Relaxed structures from a DFT study of the reaction Si-O + HF → Si-F + H-O of one molecule with one Si-O bond in amorphous SiOₓ with x = 1.75 (modelled as Si40O70)

They can include metastable forms, forms that only their symmetry keeps from distorting, and reference structures, such as a clean host or a free molecule. Many lattices were held, and may come from another functional. Learned potentials proposed many of the starting structures, and made any amorphous part.

A cell of the film with the gas or its products, at a minimum along the reaction's path (1 F, 1 H, 70 O and 40 Si atoms), relaxed in r2SCAN+rVV10:
112
Lattice="11.7108 -0.0934 -0.024 -0.0935 11.9076 -0.0671 -0.0239 -0.0672 11.7924" pbc="T T T"
O 1.03 8.123 0.033
O 11.291 5.839 0.135
Si 7.964 5.965 0.195
O 1.668 10.672 0.151
O 2.244 5.79 0.257
Si 8.481 0.388 0.393
O 4.205 4.066 0.445
O 9.002 4.723 0.395
Si 5.82 3.987 0.591
O 6.484 5.459 0.601
O 7.023 11.463 0.676
O 11.217 3.277 0.755
O 10.414 9.92 0.77
Si 6.408 9.965 0.823
O 0.333 0.862 0.942
O 8.321 7.24 1.11
O 4.939 10.128 1.503
Si 0.304 2.302 1.672
O 8.947 1.165 1.752
O 1.853 2.734 1.862
Si 7.766 8.454 2.035
O 6.016 3.32 2.061
O 2.688 8.959 2.439
Si 10.389 9.886 2.392
Si 3.913 9.991 2.725
O 9.05 9.077 2.818
O 0.027 9.259 2.877
O 11.154 1.965 3.007
O 3.216 11.431 3.02
Si 9.857 0.978 3.099
Si 2.766 3.162 3.144
O 6.742 7.869 3.148
O 10.283 11.35 3.075
Si 5.047 3.697 3.328
O 1.231 7.004 3.436
Si 1.4 8.609 3.38
O 5.055 5.302 3.623
O 2.009 4.483 3.668
O 4.778 9.472 4.006
O 2.615 1.902 4.195
Si 3.291 0.449 4.412
O 9.015 1.379 4.42
Si 1.759 5.862 4.448
Si 5.825 8.286 4.426
O 5.64 3.001 4.67
O 4.842 0.541 4.858
Si 4.768 6.269 4.917
O 1.702 9.175 4.862
O 3.153 6.36 5.136
Si 5.812 1.648 5.549
O 2.298 11.683 5.493
O 0.621 5.55 5.556
O 6.842 8.844 5.572
Si 8.05 0.978 5.67
O 8.033 11.257 5.672
Si 2.101 10.18 6.042
H 1.892 2.808 6.138
O 5.443 5.595 6.221
Si 7.285 10.089 6.501
O 2.057 3.602 6.666
O 3.493 9.65 6.694
Si 0.9 4.712 6.938
O 8.559 1.654 7.08
O 5.229 1.864 7.064
O 5.929 10.736 7.099
O 7.261 3.946 7.221
O 0.945 10.289 7.159
O 11.225 3.98 7.469
Si 6.325 5.234 7.5
O 1.118 7.755 7.632
O 8.253 9.651 7.702
Si 4.515 10.312 7.75
O 7.233 6.516 7.913
Si 8.219 2.917 8.087
Si 0.588 9.155 8.246
Si 1.631 6.383 8.326
O 3.892 11.71 8.275
O 10.717 9.007 8.416
Si 4.687 1.259 8.46
O 9.695 5.792 8.525
O 3.251 6.449 8.482
Si 10.09 4.204 8.6
F 0.919 2.175 8.741
O 5.355 4.856 8.75
Si 9.163 8.959 8.841
O 4.774 9.241 8.904
O 3.546 2.243 9.029
Si 8.462 6.761 8.96
O 5.91 1.137 9.516
Si 4.284 5.778 9.549
O 1.399 9.451 9.611
Si 2.122 2.203 9.761
O 0.979 6.337 9.82
Si 7.09 2.13 10.053
O 10.563 3.909 10.136
O 5.093 7.009 10.244
O 9.059 9.776 10.246
O 7.974 6.311 10.435
Si 4.836 8.595 10.368
O 11.214 11.323 10.543
O 1.94 0.882 10.649
O 2.048 3.545 10.651
O 8.18 1.339 10.957
O 6.394 3.142 11.118
O 3.439 8.832 11.14
Si 1.884 9.23 11.138
Si 3.115 4.653 11.21
O 6.08 9.248 11.155
Si 9.877 10.722 11.285
Si 0.934 6.497 11.431
Si 0.907 -0.02 11.486
Si 10.496 4.365 11.691

A cell of the film after the reaction (1 F, 1 H, 70 O and 40 Si atoms), relaxed in r2SCAN+rVV10:
112
Lattice="11.7108 -0.0934 -0.024 -0.0935 11.9076 -0.0671 -0.0239 -0.0672 11.7924" pbc="T T T"
O 1.035 8.123 0.041
O 11.284 5.845 0.13
Si 7.958 5.959 0.19
O 1.665 10.674 0.158
O 2.235 5.78 0.255
Si 8.481 0.385 0.393
O 4.195 4.051 0.428
O 8.997 4.72 0.403
Si 5.811 3.975 0.579
O 6.474 5.447 0.576
O 7.019 11.468 0.677
O 11.218 3.283 0.761
O 10.415 9.915 0.769
Si 6.405 9.969 0.823
O 0.327 0.864 0.946
O 8.303 7.235 1.106
O 4.935 10.125 1.504
O 8.945 1.17 1.748
Si 0.302 2.304 1.675
O 1.85 2.735 1.864
Si 7.758 8.453 2.033
O 6.008 3.322 2.055
O 2.683 8.957 2.443
Si 10.384 9.883 2.392
Si 3.908 9.989 2.725
O 9.047 9.069 2.814
O 0.022 9.26 2.882
O 11.15 1.965 3.009
O 3.211 11.429 3.017
Si 9.851 0.979 3.096
Si 2.765 3.165 3.145
O 6.734 7.872 3.147
O 10.27 11.348 3.072
Si 5.044 3.701 3.325
O 1.225 7.006 3.447
Si 1.395 8.611 3.386
O 5.056 5.306 3.623
O 2.004 4.485 3.667
O 4.772 9.473 4.008
O 2.623 1.903 4.191
Si 3.296 0.451 4.407
O 9.007 1.383 4.416
Si 5.821 8.287 4.427
Si 1.757 5.861 4.453
O 5.638 3.004 4.666
O 4.851 0.539 4.841
Si 4.767 6.27 4.919
O 1.696 9.183 4.865
O 3.152 6.359 5.139
Si 5.811 1.65 5.544
O 2.31 11.688 5.496
O 0.624 5.545 5.564
O 6.841 8.847 5.571
Si 8.047 0.981 5.669
O 8.032 11.26 5.671
Si 2.104 10.187 6.045
H 1.906 2.796 6.219
O 5.443 5.596 6.222
Si 7.283 10.092 6.499
O 2.084 3.623 6.689
O 3.493 9.647 6.695
Si 0.913 4.722 6.951
O 8.564 1.656 7.077
O 5.214 1.859 7.054
O 5.927 10.74 7.096
O 7.256 3.941 7.222
O 0.951 10.305 7.165
O 11.248 3.973 7.488
Si 6.325 5.233 7.501
O 1.125 7.771 7.631
O 8.249 9.653 7.702
Si 4.516 10.309 7.749
O 7.24 6.511 7.91
Si 8.225 2.919 8.084
Si 0.588 9.168 8.247
Si 1.636 6.401 8.327
O 3.891 11.704 8.279
O 10.716 9.015 8.405
Si 4.696 1.249 8.457
O 9.707 5.794 8.517
O 3.256 6.466 8.484
Si 10.096 4.205 8.601
F 0.95 2.137 8.71
O 5.355 4.862 8.752
Si 9.164 8.961 8.837
O 4.78 9.235 8.899
Si 8.47 6.759 8.955
O 3.568 2.235 9.051
O 5.934 1.118 9.494
Si 4.284 5.785 9.55
O 1.388 9.457 9.618
Si 2.131 2.195 9.756
O 0.98 6.352 9.819
Si 7.099 2.12 10.047
O 10.555 3.908 10.141
O 9.061 9.774 10.244
O 5.095 7.011 10.252
O 7.987 6.302 10.43
Si 4.836 8.597 10.368
O 11.213 11.325 10.547
O 2.036 3.551 10.624
O 1.939 0.887 10.66
O 8.192 1.332 10.95
O 6.387 3.115 11.116
O 3.438 8.838 11.135
Si 1.882 9.233 11.143
Si 3.106 4.649 11.199
O 6.078 9.256 11.153
Si 9.877 10.719 11.287
Si 0.93 6.5 11.432
Si 0.904 -0.018 11.492
Si 10.491 4.367 11.696

A cell of the film with the gas or its products, at a minimum along the reaction's path (1 F, 1 H, 70 O and 40 Si atoms), relaxed in r2SCAN+rVV10:
112
Lattice="11.6519 -0.2501 0.1872 -0.25 11.7529 0.1363 0.1864 0.1357 11.909" pbc="T T T"
O 5.4 3.053 0.191
O 11.437 2.815 0.526
Si 6.386 8.555 0.741
O 7.889 3.731 0.946
O 2.245 7.143 1.026
Si 11.227 4.291 1.188
O 7.895 8.464 1.324
Si 2.769 1.592 1.603
Si 9.038 4.509 1.805
O 1.27 1.015 1.932
O 8.722 6.081 1.993
O 5.397 8.269 2.001
O 2.95 3.068 2.264
O 0.302 4.679 2.446
Si 8.715 7.638 2.438
O 4.162 10.469 2.448
Si 2.197 7.876 2.487
O 10.19 8.286 2.479
O 1.095 9.074 2.531
Si 4.208 0.221 2.852
Si 4.23 8.914 2.929
Si 0.229 0.7 3.148
O 5.646 0.963 3.109
O 9.092 3.739 3.237
O 10.677 1.539 3.336
O 11.043 10.703 3.325
Si 11.28 9.099 3.35
O 1.715 6.724 3.53
Si 2.981 3.766 3.729
Si 1.189 5.191 3.697
O 8.16 1.362 3.829
O 4.388 4.575 3.852
O 8.044 7.718 3.9
Si 9.45 2.368 3.987
H 8.202 11.414 3.95
F 8.15 10.478 4.103
O 3.476 0.061 4.314
Si 6.597 1.475 4.301
O 4.585 8.83 4.513
O 0.984 0.852 4.585
O 6.705 5.55 4.564
O 6.307 2.99 4.75
O 11.241 8.475 4.84
O 2.975 2.585 4.86
Si 5.608 4.426 4.905
O 0.258 5.187 5.047
Si 7.213 7.004 5.083
Si 2.5 1.043 5.165
O 9.715 2.788 5.523
O 6.456 0.536 5.601
Si 5.362 8.213 5.803
O 2.491 5.524 6.24
O 4.998 4.63 6.403
O 8.208 6.75 6.352
Si 11.151 8.247 6.433
Si 0.896 5.702 6.454
O 4.401 7.19 6.62
O 0.467 7.245 6.716
O 5.667 9.369 6.9
O -0.054 9.941 6.879
Si 7.2 0.459 7.048
O 8.76 0.909 6.982
Si 3.917 5.7 6.976
Si 9.605 2.283 7.051
Si 9.044 7.798 7.298
O 8.255 9.236 7.378
Si 2.541 0.943 7.483
O 11.094 2.064 7.649
O 2.08 2.505 7.709
O 0.487 4.713 7.676
Si 6.879 9.998 7.773
O 6.416 1.496 8.043
O 8.802 3.307 8.02
Si 0.664 3.162 8.129
O 3.959 0.602 8.2
Si 0.007 10.645 8.328
O 1.191 11.729 8.313
O 3.694 5.475 8.547
O 10.279 11.1 9.044
Si 5.184 1.238 9.061
Si 8.953 6.914 9.441
O 0.278 9.448 9.385
O 6.62 9.841 9.384
Si 8.798 3.859 9.539
O 9.376 5.356 9.494
O 4.607 2.573 9.738
O 0.62 3.032 9.736
O 7.406 7.056 9.915
Si 3.591 5.925 10.088
O 5.775 0.268 10.23
O 7.346 3.825 10.258
O 2.225 6.75 10.361
O 4.816 6.932 10.398
O 9.751 3.001 10.504
O 9.94 7.645 10.491
Si 6.69 10.917 10.607
Si 9.799 11.33 10.595
O 8.191 11.573 10.629
Si 11.054 8.742 10.861
Si 11.146 2.377 11.005
O 3.599 4.591 11.024
O 10.879 0.795 11.114
Si 6.279 7.018 11.088
Si 4.216 3.102 11.213
O 10.255 10.024 11.448
Si 1.392 7.037 11.718
O 0.474 8.36 11.678
Si 6.881 4.114 11.799
O 3.208 2.035 11.924
O 0.418 5.772 11.926
O 6.466 5.66 11.958
O 6.385 10.176 12.004

A cell of the film with the gas or its products, at a minimum along the reaction's path (1 F, 1 H, 70 O and 40 Si atoms), relaxed in r2SCAN+rVV10:
112
Lattice="11.6519 -0.2501 0.1872 -0.25 11.7529 0.1363 0.1864 0.1357 11.909" pbc="T T T"
O 5.4 3.01 0.202
O 11.541 2.783 0.554
Si 6.386 8.483 0.712
O 2.151 7.07 1.02
O 7.834 3.676 1.086
Si 11.194 4.221 1.245
O 7.899 8.304 1.277
Si 2.735 1.508 1.57
O 1.269 0.853 1.834
Si 9.03 4.356 1.98
O 5.41 8.243 1.995
O 2.862 2.984 2.247
O 8.739 5.952 2.18
O 0.321 4.711 2.457
Si 8.706 7.54 2.452
Si 2.165 7.821 2.47
O 10.169 8.221 2.482
O 1.076 9.033 2.527
O 4.148 10.407 2.45
Si 4.107 0.138 2.863
Si 4.21 8.843 2.909
Si 0.203 0.664 3.058
O 10.81 1.658 3.123
H 8.197 0.493 3.177
O 5.511 0.929 3.151
Si 11.255 9.071 3.327
O 10.973 10.67 3.256
O 7.992 1.43 3.361
O 9.125 3.559 3.377
O 1.746 6.695 3.565
Si 2.954 3.688 3.709
Si 1.198 5.165 3.723
O 4.371 4.489 3.798
O 7.984 7.798 3.883
Si 9.571 2.123 4.11
Si 6.531 1.506 4.226
O 0.949 0.82 4.505
O 6.647 5.589 4.491
O 4.543 8.745 4.503
O 3.15 11.696 4.467
O 6.336 3.007 4.706
F 9.578 0.559 4.799
O 2.988 2.497 4.832
O 11.215 8.484 4.834
Si 5.591 4.434 4.856
Si 2.438 0.977 5.146
O 0.277 5.164 5.078
Si 7.189 7.015 5.061
O 6.737 0.559 5.496
O 9.646 2.819 5.604
Si 5.345 8.207 5.818
O 2.518 5.559 6.232
O 8.214 6.707 6.291
O 4.999 4.635 6.36
Si 11.141 8.237 6.426
Si 0.922 5.716 6.466
O 4.443 7.192 6.709
O 0.481 7.257 6.706
O 5.649 9.428 6.851
O -0.081 9.929 6.882
Si 7.261 0.484 7.046
Si 3.934 5.692 6.992
Si 9.619 2.344 7.141
O 8.232 9.209 7.245
O 8.774 0.979 7.279
Si 9.022 7.764 7.256
Si 2.494 0.924 7.473
O 11.124 2.116 7.699
O 2.106 2.507 7.681
O 0.551 4.749 7.714
Si 6.9 10.009 7.715
O 6.299 1.475 7.918
O 8.868 3.425 8.095
O 3.893 0.543 8.209
Si 0.716 3.191 8.15
Si -0.03 10.633 8.33
O 1.118 11.753 8.312
O 3.692 5.417 8.555
Si 5.152 1.181 9.017
O 10.231 11.054 9.053
O 6.719 9.821 9.334
Si 8.871 6.96 9.435
O 0.272 9.449 9.393
Si 8.861 3.924 9.627
O 9.384 5.443 9.616
O 4.628 2.517 9.733
O 0.718 3.051 9.757
O 7.302 7.013 9.861
Si 3.536 5.843 10.103
O 5.8 0.204 10.154
O 7.416 3.792 10.348
O 2.145 6.629 10.37
O 9.784 7.825 10.446
O 4.737 6.866 10.453
O 9.86 3.104 10.573
Si 6.729 10.878 10.578
Si 9.813 11.35 10.609
O 8.204 11.578 10.679
Si 11.016 8.774 10.86
Si 11.235 2.404 11.02
O 3.573 4.505 11.026
O 10.906 0.833 11.06
Si 6.225 6.954 11.081
Si 4.23 3.034 11.209
O 10.316 10.088 11.504
O 0.396 8.292 11.645
Si 1.294 6.956 11.712
O 3.24 1.942 11.906
Si 6.896 4.072 11.871
O 0.272 5.738 11.941
O 6.472 5.623 11.977
O 6.423 10.111 11.968

A cell of the film after the reaction (1 F, 1 H, 70 O and 40 Si atoms), relaxed in r2SCAN+rVV10:
112
Lattice="11.6519 -0.2501 0.1872 -0.25 11.7529 0.1363 0.1864 0.1357 11.909" pbc="T T T"
O 5.403 3.005 0.215
O 11.549 2.793 0.539
Si 6.383 8.498 0.719
O 2.168 7.063 1.046
O 7.824 3.601 1.162
Si 11.222 4.248 1.2
O 7.892 8.361 1.306
Si 2.726 1.514 1.561
O 1.257 0.87 1.828
Si 9.069 4.403 1.95
O 5.392 8.241 1.985
O 8.714 5.979 2.105
O 2.862 2.996 2.229
O 0.326 4.755 2.42
O 4.144 10.415 2.442
H 7.759 2.187 2.481
Si 8.696 7.559 2.452
Si 2.167 7.829 2.491
O 10.167 8.216 2.492
O 1.072 9.034 2.529
Si 4.098 0.146 2.851
Si 4.209 8.856 2.911
Si 0.19 0.665 3.053
O 5.491 0.956 3.127
O 10.807 1.662 3.138
O 10.973 10.67 3.248
O 7.921 1.629 3.282
O 9.225 3.626 3.348
Si 11.252 9.076 3.33
O 1.745 6.706 3.587
Si 2.938 3.693 3.697
Si 1.188 5.175 3.712
O 4.354 4.497 3.813
O 7.982 7.743 3.895
Si 9.534 2.131 4.078
Si 6.522 1.488 4.218
O 0.936 0.799 4.504
O 6.657 5.527 4.519
O 4.565 8.76 4.498
O 3.148 11.703 4.459
F 9.419 0.591 4.725
O 2.952 2.501 4.816
O 6.228 2.949 4.796
O 11.215 8.491 4.837
Si 5.559 4.408 4.89
Si 2.426 0.977 5.135
O 0.258 5.161 5.062
Si 7.181 6.967 5.075
O 6.797 0.51 5.441
O 9.603 2.82 5.584
Si 5.341 8.19 5.812
O 2.493 5.538 6.235
O 8.202 6.685 6.315
O 4.975 4.648 6.387
Si 11.136 8.233 6.425
Si 0.899 5.707 6.457
O 4.395 7.204 6.688
O 0.473 7.251 6.701
O 5.661 9.397 6.855
O -0.09 9.921 6.891
Si 7.273 0.456 7.009
Si 3.903 5.703 6.995
Si 9.601 2.331 7.116
O 8.78 0.952 7.262
Si 9.027 7.746 7.261
O 8.244 9.192 7.257
Si 2.488 0.932 7.461
O 11.113 2.112 7.663
O 2.095 2.515 7.664
O 0.519 4.744 7.706
Si 6.909 9.991 7.71
O 6.292 1.451 7.863
Si 0.698 3.184 8.13
O 8.846 3.389 8.098
O 3.884 0.558 8.206
Si -0.028 10.636 8.333
O 1.113 11.761 8.302
O 3.68 5.436 8.56
Si 5.162 1.183 8.989
O 10.234 11.054 9.062
O 6.725 9.814 9.33
Si 8.915 6.933 9.442
O 0.294 9.462 9.402
Si 8.865 3.893 9.626
O 9.402 5.405 9.603
O 4.662 2.521 9.726
O 0.702 3.026 9.735
O 7.356 7.003 9.897
O 5.813 0.21 10.127
Si 3.565 5.845 10.112
O 7.434 3.774 10.383
O 2.203 6.673 10.386
O 4.8 6.822 10.469
O 9.857 7.765 10.454
O 9.852 3.066 10.578
Si 6.729 10.876 10.568
Si 9.813 11.336 10.62
O 8.205 11.571 10.685
Si 11.045 8.767 10.866
Si 11.238 2.381 11.017
O 3.582 4.497 11.021
O 10.915 0.809 11.085
Si 6.277 6.938 11.113
Si 4.241 3.026 11.201
O 10.304 10.061 11.501
Si 1.334 6.979 11.717
O 0.441 8.319 11.661
O 3.245 1.939 11.894
Si 6.911 4.05 11.9
O 0.311 5.749 11.89
O 6.544 5.612 12.023
O 6.396 10.111 11.952

A cell of the film with the gas or its products, at a minimum along the reaction's path (1 F, 1 H, 70 O and 40 Si atoms), relaxed in r2SCAN+rVV10:
112
Lattice="11.6519 -0.2501 0.1872 -0.25 11.7529 0.1363 0.1864 0.1357 11.909" pbc="T T T"
O 5.359 3.014 0.192
O 11.388 2.751 0.551
H 0.846 11.466 0.558
Si 6.333 8.506 0.724
O 7.843 3.689 0.971
O 2.179 7.09 1.018
Si 11.186 4.241 1.188
O 7.842 8.417 1.315
Si 2.728 1.52 1.602
Si 9.001 4.468 1.821
O 1.218 0.862 1.859
O 8.658 6.035 2.027
O 5.345 8.225 1.988
O 2.804 2.978 2.306
O 0.263 4.664 2.44
Si 8.646 7.594 2.44
Si 2.141 7.834 2.472
O 10.123 8.238 2.502
O 1.036 9.032 2.527
O 4.126 10.427 2.457
Si 4.191 0.181 2.859
Si 4.176 8.866 2.915
Si 0.181 0.635 3.129
O 5.626 0.925 3.087
O 10.68 1.518 3.319
O 9.105 3.719 3.257
O 10.958 10.647 3.329
Si 11.228 9.043 3.358
O 1.674 6.693 3.535
Si 1.138 5.162 3.703
O 8.14 1.362 3.791
Si 2.911 3.713 3.752
O 4.338 4.492 3.824
O 7.944 7.737 3.893
Si 9.43 2.321 3.981
O 3.48 0.037 4.332
Si 6.601 1.427 4.272
O 0.981 0.781 4.534
O 6.644 5.508 4.527
O 4.527 8.767 4.501
O 6.256 2.929 4.758
O 2.914 2.552 4.901
Si 5.56 4.367 4.883
O 11.198 8.429 4.852
O 0.201 5.157 5.049
Si 7.143 6.958 5.071
Si 2.472 0.996 5.172
O 9.706 2.714 5.527
O 6.464 0.465 5.562
Si 5.291 8.161 5.805
O 2.437 5.468 6.24
O 8.163 6.699 6.317
O 4.952 4.601 6.378
Si 11.106 8.194 6.447
Si 0.843 5.649 6.463
O 4.328 7.152 6.631
O 0.418 7.192 6.734
O 5.606 9.329 6.887
Si 7.158 0.415 7.032
O 8.722 0.855 7.004
Si 3.865 5.651 6.971
Si 9.572 2.226 7.057
O 11.546 9.636 7.081
Si 8.985 7.749 7.277
O 8.192 9.191 7.321
Si 2.492 0.886 7.49
O 11.055 2.002 7.671
O 2.038 2.448 7.725
O 0.441 4.654 7.681
Si 6.824 9.953 7.758
O 6.355 1.456 8.007
O 8.77 3.257 8.023
Si 0.624 3.104 8.146
O 3.915 0.548 8.192
Si -0.032 10.585 8.349
O 1.149 11.667 8.315
O 3.649 5.415 8.542
Si 5.14 1.19 9.044
O 10.241 11.049 9.059
Si 8.885 6.878 9.424
O 0.225 9.379 9.396
O 6.591 9.783 9.37
Si 8.762 3.822 9.538
O 9.324 5.325 9.475
O 4.569 2.521 9.737
O 0.585 2.978 9.754
O 7.333 6.998 9.887
Si 3.538 5.873 10.081
O 5.741 0.218 10.204
O 7.315 3.777 10.269
O 2.174 6.704 10.348
O 4.76 6.879 10.4
O 9.724 2.985 10.513
O 9.851 7.628 10.475
Si 6.649 10.866 10.591
Si 9.752 11.282 10.605
O 8.145 11.527 10.623
Si 10.992 8.697 10.872
Si 11.102 2.332 11.018
O 3.549 4.54 11.019
O 10.813 0.755 11.133
Si 6.226 6.966 11.077
Si 4.179 3.056 11.21
O 10.191 9.976 11.464
Si 1.333 6.973 11.704
O 0.371 8.259 11.69
Si 6.847 4.069 11.809
F 1.366 11.084 11.752
O 3.174 1.999 11.937
O 0.393 5.678 11.893
O 6.433 5.617 11.957
O 6.336 10.126 11.988

A cell of the film with the gas or its products, at a minimum along the reaction's path (1 F, 1 H, 70 O and 40 Si atoms), relaxed in r2SCAN+rVV10:
112
Lattice="11.6519 -0.2501 0.1872 -0.25 11.7529 0.1363 0.1864 0.1357 11.909" pbc="T T T"
O 5.358 3.007 0.183
F 1.883 10.558 0.363
O 11.389 2.752 0.53
Si 6.328 8.502 0.71
O 7.838 3.693 0.966
O 2.19 7.082 1.004
H 1.452 10.078 1.058
Si 11.181 4.239 1.165
O 7.836 8.425 1.308
Si 2.72 1.518 1.576
Si 8.999 4.472 1.808
O 1.221 0.965 1.943
O 8.669 6.045 2.002
O 5.338 8.209 1.97
O 2.898 3.001 2.243
O 0.264 4.661 2.414
Si 8.645 7.599 2.428
O 1.033 9.049 2.442
Si 2.149 7.823 2.456
O 10.119 8.255 2.494
O 4.142 10.416 2.47
Si 4.174 0.18 2.837
Si 4.185 8.858 2.912
O 5.608 0.923 3.082
Si 0.178 0.665 3.154
O 10.658 1.527 3.345
O 9.1 3.738 3.25
Si 11.229 9.064 3.337
O 10.978 10.663 3.317
O 1.636 6.71 3.517
Si 2.931 3.716 3.697
Si 1.144 5.156 3.673
O 8.121 1.38 3.776
O 4.342 4.518 3.827
O 7.948 7.729 3.883
Si 9.409 2.339 3.982
O 3.442 0.033 4.303
Si 6.585 1.423 4.262
O 6.662 5.493 4.525
O 4.528 8.732 4.496
O 0.935 0.768 4.593
O 2.888 2.553 4.844
O 6.234 2.918 4.761
O 11.256 8.435 4.82
Si 5.562 4.365 4.881
O 0.215 5.139 5.024
Si 7.153 6.945 5.064
Si 2.453 1.001 5.155
O 6.466 0.45 5.548
O 9.67 2.744 5.528
Si 5.301 8.145 5.804
O 2.448 5.471 6.213
O 8.181 6.691 6.304
O 4.961 4.598 6.379
Si 0.854 5.644 6.434
Si 11.125 8.193 6.416
O 4.34 7.146 6.644
O 0.428 7.188 6.701
O 5.619 9.324 6.872
O -0.089 9.88 6.873
Si 7.163 0.411 7.018
O 8.726 0.853 6.991
Si 3.867 5.643 6.964
Si 9.563 2.232 7.051
Si 9.002 7.747 7.257
O 8.203 9.183 7.308
Si 2.5 0.897 7.472
O 11.051 2.012 7.654
O 2.04 2.458 7.707
O 0.446 4.66 7.657
Si 6.836 9.949 7.744
O 6.358 1.454 7.988
O 8.759 3.253 8.024
Si 0.624 3.112 8.125
O 3.917 0.553 8.185
Si -0.02 10.586 8.323
O 1.149 11.681 8.295
O 3.635 5.396 8.529
Si 5.147 1.192 9.032
O 10.242 11.025 9.036
Si 8.905 6.871 9.408
O 0.26 9.39 9.38
O 6.602 9.777 9.356
Si 8.763 3.818 9.537
O 9.338 5.317 9.47
O 4.581 2.524 9.726
O 0.583 2.997 9.733
O 7.359 7 9.885
Si 3.547 5.861 10.066
O 5.758 0.218 10.185
O 7.315 3.785 10.264
O 2.187 6.701 10.336
O 4.777 6.865 10.364
O 9.883 7.624 10.448
O 9.718 2.972 10.509
Si 6.656 10.86 10.578
Si 9.768 11.273 10.586
O 8.16 11.505 10.621
Si 11.018 8.693 10.843
Si 11.109 2.329 10.999
O 3.555 4.537 11.011
O 10.838 0.749 11.088
Si 6.234 6.961 11.06
Si 4.177 3.047 11.201
O 10.236 9.977 11.449
Si 1.344 6.966 11.687
O 0.401 8.273 11.673
Si 6.841 4.068 11.803
O 3.164 1.985 11.904
O 6.428 5.618 11.949
O 0.385 5.689 11.877
O 6.329 10.121 11.973

A cell of the film with the gas or its products, at a minimum along the reaction's path (1 F, 1 H, 70 O and 40 Si atoms), relaxed in r2SCAN+rVV10:
112
Lattice="11.6519 -0.2501 0.1872 -0.25 11.7529 0.1363 0.1864 0.1357 11.909" pbc="T T T"
O 3.13 1.797 0.076
O 5.558 2.938 0.137
O 0.712 5.255 0.292
H 9.66 10.359 0.493
O 11.366 2.638 0.574
F 11.264 9.065 0.613
O 2.032 7.496 0.689
Si 6.497 8.537 0.718
O 8.01 3.73 0.872
Si 11.331 4.1 1.305
O 8.004 8.474 1.351
Si 2.797 1.505 1.647
Si 9.114 4.492 1.8
O 1.28 0.937 1.917
O 8.752 6.055 2.022
O 5.478 8.274 1.961
O 2.962 2.994 2.287
Si 2.148 7.857 2.273
Si 8.732 7.595 2.503
O 4.15 10.383 2.49
O 0.23 4.324 2.646
O 1.144 9.079 2.648
O 10.216 8.156 2.749
Si 4.213 0.131 2.908
Si 4.221 8.797 2.854
Si 0.216 0.652 3.123
O 5.661 0.861 3.12
O 1.661 6.561 3.136
O 9.101 3.704 3.22
O 10.682 1.495 3.305
O 10.99 10.66 3.309
Si 11.333 9.076 3.465
Si 3.006 3.704 3.748
Si 1.204 5.101 3.683
O 8.183 1.342 3.815
O 4.401 4.534 3.841
O 7.924 7.765 3.885
Si 9.463 2.327 3.969
Si 6.64 1.421 4.272
O 3.489 -0.016 4.377
O 6.739 5.509 4.514
O 4.497 8.601 4.453
O 0.978 0.782 4.556
O 6.315 2.941 4.694
O 2.987 2.515 4.869
Si 5.646 4.38 4.862
O 11.389 8.607 5.008
O 0.364 5.28 5.073
Si 7.189 6.963 5.081
Si 2.477 0.981 5.169
O 9.774 2.762 5.503
O 6.484 0.524 5.6
Si 5.325 8.147 5.786
O 8.256 6.723 6.29
O 5.077 4.597 6.368
O 2.564 5.486 6.375
Si 0.97 5.705 6.519
Si 11.213 8.228 6.563
O 4.454 7.155 6.728
O 0.537 7.235 6.814
O 5.634 9.409 6.767
Si 4.029 5.633 7.038
Si 7.182 0.484 7.064
O 8.702 1.042 7.08
Si 9.606 2.378 7.059
Si 9.025 7.82 7.243
O 8.219 9.256 7.161
O 0.013 9.812 7.185
Si 2.426 0.94 7.475
O 11.06 2.091 7.721
O 2.062 2.53 7.664
O 0.477 4.716 7.705
Si 6.861 9.997 7.659
O 8.885 3.522 7.967
O 3.842 0.546 8.147
O 6.315 1.431 8.067
Si 0.666 3.171 8.158
O 1.276 0.104 8.253
Si -0.058 10.682 8.528
O 3.984 5.32 8.607
Si 5.058 1.134 9.035
O 10.09 11.036 8.982
O 6.63 9.769 9.274
Si 8.833 7.099 9.421
Si 8.878 4.073 9.492
O 9.418 5.59 9.528
O 4.567 2.473 9.752
O 0.7 3.014 9.77
O 7.262 7 9.826
O 0.233 9.77 9.822
Si 3.702 5.782 10.12
O 5.527 0.054 10.161
O 8.169 0.059 10.218
O 7.425 3.918 10.198
O 2.246 6.449 10.219
O 9.564 8.131 10.425
Si 9.504 11.511 10.409
O 9.876 3.266 10.451
Si 6.576 10.867 10.482
O 4.759 6.925 10.555
O 10.673 0.895 10.916
Si 11.138 2.433 10.967
O 0.024 7.468 11
O 3.742 4.497 11.11
Si 6.276 6.979 11.115
Si 10.974 8.681 11.065
Si 4.313 2.992 11.256
Si 1.351 6.772 11.52
O 9.707 10.264 11.471
Si 6.972 4.096 11.758
O 6.516 10.138 11.918
O 6.497 5.62 11.98
